Relaxed crystal structures

Ba2YNbO5(O2) (Cm), relaxed in r2SCAN:
{"group": "Cm", "cell": {"a": 8.47, "b": 8.526, "c": 6.103, "beta": 133.06}, "sites": [["Ba", "4b", 0, 0.2363, 0], ["Y", "2a", 0.0218, 0, 0.523], ["Nb", "2a", 0.4918, 0, 0.4683], ["O", "2a", 0.2046, 0, 0.3799], ["O", "2a", 0.2846, 0, 0.0277], ["O", "2a", 0.559, 0, 0.8586], ["O", "2a", 0.7435, 0, 0.4964], ["O", "2a", 0.7851, 0, 0.0099], ["O", "4b", 0.0213, 0.2681, 0.517]]}

Ba2YPaO6 (P21/c), relaxed in r2SCAN:
{"group": "P2_1/n", "cell": {"a": 6.205, "b": 6.183, "c": 8.721, "beta": 90.01}, "sites": [["Ba", "4e", 0.5062, 0.5163, 0.2502], ["Y", "2c", 0, 0.5, 0], ["Pa", "2b", 0.5, 0, 0], ["O", "4e", 0.2329, 0.2229, 0.9614], ["O", "4e", 0.2768, 0.7322, 0.9599], ["O", "4e", 0.4268, 0.9884, 0.2449]]}

La2LuYO6 (P21/c), relaxed in r2SCAN:
{"group": "P2_1/n", "cell": {"a": 5.851, "b": 6.05, "c": 8.448, "beta": 90.09}, "sites": [["La", "4e", 0.5152, 0.5492, 0.2504], ["Y", "2c", 0, 0.5, 0], ["Lu", "2b", 0.5, 0, 0], ["O", "4e", 0.1959, 0.1928, 0.9344], ["O", "4e", 0.3094, 0.6973, 0.9327], ["O", "4e", 0.3751, 0.945, 0.2471]]}

LaYAc2O6 (P21/c), relaxed in r2SCAN:
{"group": "P2_1/n", "cell": {"a": 6.102, "b": 6.311, "c": 8.858, "beta": 89.71}, "sites": [["Ac", "4e", 0.5166, 0.5492, 0.2482], ["Y", "2c", 0, 0.5, 0], ["La", "2b", 0.5, 0, 0], ["O", "4e", 0.1874, 0.2039, 0.9261], ["O", "4e", 0.2977, 0.6892, 0.9332], ["O", "4e", 0.3704, 0.9375, 0.2596]]}

K2YNpO6 (Fm-3m), relaxed in r2SCAN:
{"group": "Fm-3m", "cell": {"a": 8.521}, "sites": [["K", "8c", 0.25, 0.25, 0.25], ["Y", "4a", 0, 0, 0], ["Np", "4b", 0.5, 0.5, 0.5], ["O", "24e", 0.2636, 0, 0]]}

GdYAc2O6 (P21/c), relaxed in r2SCAN:
{"group": "P2_1/n", "cell": {"a": 6.037, "b": 6.216, "c": 8.672, "beta": 89.95}, "sites": [["Ac", "4e", 0.5143, 0.5483, 0.2498], ["Y", "2c", 0, 0.5, 0], ["Gd", "2b", 0.5, 0, 0], ["O", "4e", 0.195, 0.2003, 0.9361], ["O", "4e", 0.3006, 0.6965, 0.937], ["O", "4e", 0.382, 0.9492, 0.2523]]}

Sr2YO2(AsO4) (Cmc21), relaxed in PBE:
{"group": "Cmc2_1", "cell": {"a": 9.618, "b": 11.95, "c": 5.651}, "sites": [["Sr", "8b", 0.2006, 0.1022, 0.56], ["Y", "4a", 0, 0.4194, 0.611], ["As", "4a", 0, 0.1987, 0.0014], ["O", "8b", 0.3551, 0.017, 0.8378], ["O", "8b", 0.138, 0.2628, 0.8607], ["O", "4a", 0, 0.2096, 0.3029], ["O", "4a", 0, 0.0611, 0.9084]]}
